Relaxed crystal structures

Si31C33 (P3m1), relaxed in r2SCAN:
{"group": "P3m1", "cell": {"a": 6.131, "c": 20.032}, "sites": [["Si", "1c", "2/3", "1/3", 0.001], ["Si", "3d", 0.1666, 0.8334, -0.001], ["C", "1c", "2/3", "1/3", 0.0976], ["C", "3d", 0.1667, 0.8333, 0.0929], ["Si", "1b", "1/3", "2/3", 0.1237], ["Si", "3d", 0.8367, 0.1633, 0.126], ["C", "1b", "1/3", "2/3", 0.2172], ["C", "3d", 0.8475, 0.1525, 0.2205], ["C", "1a", 0, 0, 0.2496], ["Si", "3d", 0.4985, 0.5015, 0.2488], ["C", "1a", 0, 0, 0.3314], ["C", "3d", 0.5001, 0.4999, 0.3416], ["Si", "1c", "2/3", "1/3", 0.3725], ["Si", "3d", 0.1651, 0.8349, 0.37], ["C", "1c", "2/3", "1/3", 0.466], ["C", "3d", 0.1651, 0.8349, 0.4644], ["Si", "1b", "1/3", "2/3", 0.4952], ["Si", "3d", 0.8335, 0.1665, 0.4969], ["C", "1b", "1/3", "2/3", 0.5902], ["C", "3d", 0.8334, 0.1666, 0.5912], ["Si", "1c", "2/3", "1/3", 0.6224], ["Si", "3d", 0.1668, 0.8332, 0.6223], ["C", "1c", "2/3", "1/3", 0.7165], ["C", "3d", 0.1668, 0.8332, 0.7165], ["Si", "1a", 0, 0, 0.7481], ["Si", "3d", 0.5, 0.5, 0.748], ["C", "1a", 0, 0, 0.8425], ["C", "3d", 0.5, 0.5, 0.8421], ["Si", "1b", "1/3", "2/3", 0.8734], ["Si", "3d", 0.8329, 0.1671, 0.8737], ["C", "1b", "1/3", "2/3", 0.9674], ["C", "3d", 0.8328, 0.1672, 0.968]]}

Si29C31 (Cm), relaxed in r2SCAN:
{"group": "Cm", "cell": {"a": 5.304, "b": 15.314, "c": 15.027, "beta": 89.99}, "sites": [["Si", "2a", 0, 0, 0.001], ["Si", "4b", -0.0034, 0.1995, 0.0012], ["Si", "4b", -0.0016, 0.4, 0.0004], ["C", "2a", 0.0028, 0, 0.1272], ["C", "4b", -0.0051, 0.1989, 0.1276], ["C", "4b", -0.0015, 0.3998, 0.1258], ["Si", "2a", 0.3392, 0, 0.1694], ["Si", "4b", 0.3296, 0.2001, 0.1675], ["Si", "4b", 0.3289, 0.4023, 0.1695], ["C", "2a", 0.3688, 0, 0.2965], ["C", "4b", 0.3254, 0.2009, 0.2922], ["C", "4b", 0.3178, 0.4116, 0.2965], ["C", "2a", 0.6672, 0, 0.3334], ["Si", "4b", 0.6615, 0.1966, 0.3339], ["Si", "4b", 0.6668, 0.4025, 0.3343], ["C", "2a", 0.6654, 0, 0.4444], ["C", "4b", 0.6646, 0.2, 0.458], ["C", "4b", 0.665, 0.3998, 0.4581], ["Si", "2a", 0.9948, 0, 0.4963], ["Si", "4b", -0.0019, 0.2001, 0.4995], ["Si", "4b", 0.0001, 0.4012, 0.4964], ["C", "2a", -0.0051, 0, 0.6227], ["C", "4b", -0.0015, 0.2002, 0.6248], ["C", "4b", -0.0005, 0.401, 0.6229], ["Si", "2a", 0.6648, 0, 0.666], ["Si", "4b", 0.6648, 0.1995, 0.6658], ["Si", "4b", 0.6648, 0.4003, 0.6649], ["C", "2a", 0.6651, 0, 0.7912], ["C", "4b", 0.6642, 0.1997, 0.7913], ["C", "4b", 0.6651, 0.4001, 0.7907], ["Si", "2a", 0.3317, 0, 0.8328], ["Si", "4b", 0.3308, 0.2, 0.8331], ["Si", "4b", 0.3319, 0.4001, 0.833], ["C", "2a", 0.332, 0, 0.9581], ["C", "4b", 0.3305, 0.2001, 0.9589], ["C", "4b", 0.3319, 0.4003, 0.9585]]}

Si16C17 (P31m), relaxed in r2SCAN:
{"group": "P31m", "cell": {"a": 5.308, "c": 27.562}, "sites": [["Si", "3c", 0.3346, 0, 0.0014], ["C", "3c", 0.3366, 0, 0.0701], ["Si", "3c", 0.6731, 0, 0.0929], ["C", "3c", 0.7017, 0, 0.1617], ["C", "1a", 0, 0, 0.1818], ["Si", "2b", "1/3", "2/3", 0.1823], ["C", "1a", 0, 0, 0.2418], ["C", "2b", "1/3", "2/3", 0.2494], ["Si", "3c", 0.3299, 0, 0.2697], ["C", "3c", 0.3305, 0, 0.3382], ["Si", "3c", 0.666, 0, 0.3612], ["C", "3c", 0.6662, 0, 0.4299], ["Si", "3c", 0.3333, 0, 0.4527], ["C", "3c", 0.3332, 0, 0.5212], ["Si", "1a", 0, 0, 0.5442], ["Si", "2b", "1/3", "2/3", 0.5442], ["C", "1a", 0, 0, 0.6129], ["C", "2b", "1/3", "2/3", 0.6128], ["Si", "3c", 0.3333, 0, 0.6356], ["C", "3c", 0.3333, 0, 0.7041], ["Si", "3c", 0.6666, 0, 0.727], ["C", "3c", 0.6666, 0, 0.7954], ["Si", "1a", 0, 0, 0.8184], ["Si", "2b", "1/3", "2/3", 0.8185], ["C", "1a", 0, 0, 0.8871], ["C", "2b", "1/3", "2/3", 0.8872], ["Si", "3c", 0.6669, 0, 0.9099], ["C", "3c", 0.6673, 0, 0.9784]]}

Si28B4C31 (P-43m), relaxed in r2SCAN:
{"group": "P-43m", "cell": {"a": 8.623}, "sites": [["B", "4e", 0.1543, 0.1543, 0.1543], ["Si", "4e", 0.6261, 0.6261, 0.6261], ["Si", "12i", 0.1197, 0.1197, 0.6312], ["Si", "12i", 0.3743, 0.3743, 0.1259], ["C", "3d", 0.5, 0, 0], ["C", "3c", 0, 0.5, 0.5], ["C", "1b", 0.5, 0.5, 0.5], ["C", "12i", 0.2407, 0.2407, 0.0114], ["C", "12i", 0.2479, 0.2479, 0.5036]]}

Si17C18 (R3), relaxed in r2SCAN:
{"group": "R3", "cell": {"a": 8.107, "c": 37.605}, "sites": [["Si", "3a", 0, 0, 0.3333], ["Si", "9b", 0.0462, 0.8138, 0.0006], ["Si", "9b", 0.6174, 0.523, 0], ["C", "3a", 0, 0, 0.3834], ["C", "9b", 0.0412, 0.8302, 0.0517], ["C", "9b", 0.6124, 0.5198, 0.0501], ["C", "3a", 0, 0, 0.0666], ["Si", "9b", 0.2821, 0.8586, 0.0667], ["Si", "9b", 0.7217, 0.1446, 0.0667], ["C", "3a", 0, 0, 0.111], ["C", "9b", 0.2857, 0.8568, 0.1165], ["C", "9b", 0.7147, 0.1433, 0.1165], ["Si", "3a", 0, 0, 0.7996], ["Si", "9b", 0.9532, 0.1886, 0.1317], ["Si", "9b", 0.381, 0.4761, 0.133], ["C", "3a", 0, 0, 0.8496], ["C", "9b", 0.953, 0.1886, 0.1822], ["C", "9b", 0.3811, 0.4764, 0.183], ["Si", "3a", 0, 0, 0.5332], ["Si", "9b", 0.0475, 0.8097, 0.1996], ["Si", "9b", 0.6201, 0.5252, 0.1993], ["C", "3a", 0, 0, 0.5836], ["C", "9b", 0.0479, 0.8098, 0.25], ["C", "9b", 0.6198, 0.5247, 0.2496], ["Si", "3a", 0, 0, 0.9325], ["Si", "9b", 0.9517, 0.1901, 0.2667], ["Si", "9b", 0.3816, 0.476, 0.2666], ["C", "3a", 0, 0, 0.9823], ["C", "9b", 0.9508, 0.19, 0.3169], ["C", "9b", 0.3824, 0.4759, 0.3169]]}

Si17C18 (Cm), relaxed in r2SCAN:
{"group": "Cm", "cell": {"a": 5.308, "b": 15.327, "c": 17.631, "beta": 95.77}, "sites": [["Si", "2a", 0, 0, 0.001], ["Si", "4b", 0.0033, 0.1995, 0.0012], ["Si", "4b", 0.0014, 0.4, 0.0005], ["C", "2a", 0.0331, 0, 0.1091], ["C", "4b", 0.0411, 0.1989, 0.1095], ["C", "4b", 0.0371, 0.3998, 0.1079], ["Si", "2a", 0.7088, 0, 0.1453], ["Si", "4b", 0.7178, 0.2001, 0.1437], ["Si", "4b", 0.7191, 0.4023, 0.1454], ["C", "2a", 0.7156, 0, 0.2541], ["C", "4b", 0.7576, 0.2009, 0.2505], ["C", "4b", 0.7664, 0.4116, 0.2541], ["C", "2a", 0.4276, 0, 0.2858], ["Si", "4b", 0.4334, 0.1967, 0.2862], ["Si", "4b", 0.4283, 0.4025, 0.2865], ["C", "2a", 0.4611, 0, 0.3808], ["C", "4b", 0.4658, 0.2, 0.3926], ["C", "4b", 0.4654, 0.3998, 0.3926], ["Si", "2a", 0.1462, 0, 0.4251], ["Si", "4b", 0.144, 0.2, 0.4278], ["Si", "4b", 0.1413, 0.4011, 0.4251], ["C", "2a", 0.1823, 0, 0.5331], ["C", "4b", 0.1793, 0.2, 0.5348], ["C", "4b", 0.1777, 0.401, 0.5331], ["Si", "2a", 0.859, 0, 0.5694], ["Si", "4b", 0.857, 0.1996, 0.57], ["Si", "4b", 0.8585, 0.4002, 0.5702], ["C", "2a", 0.8946, 0, 0.6775], ["C", "4b", 0.8934, 0.1998, 0.6779], ["C", "4b", 0.8942, 0.4001, 0.678], ["Si", "2a", 0.2394, 0, 0.7137], ["Si", "4b", 0.2391, 0.2, 0.7136], ["Si", "4b", 0.2394, 0.4001, 0.7137], ["C", "2a", 0.275, 0, 0.8211], ["C", "4b", 0.2753, 0.2, 0.8213], ["C", "4b", 0.2752, 0.4, 0.8212], ["Si", "2a", 0.6203, 0, 0.857], ["Si", "4b", 0.6208, 0.2001, 0.8573], ["Si", "4b", 0.6204, 0.4001, 0.8571], ["C", "2a", 0.6557, 0, 0.9643], ["C", "4b", 0.6572, 0.2002, 0.965], ["C", "4b", 0.6561, 0.4003, 0.9646]]}
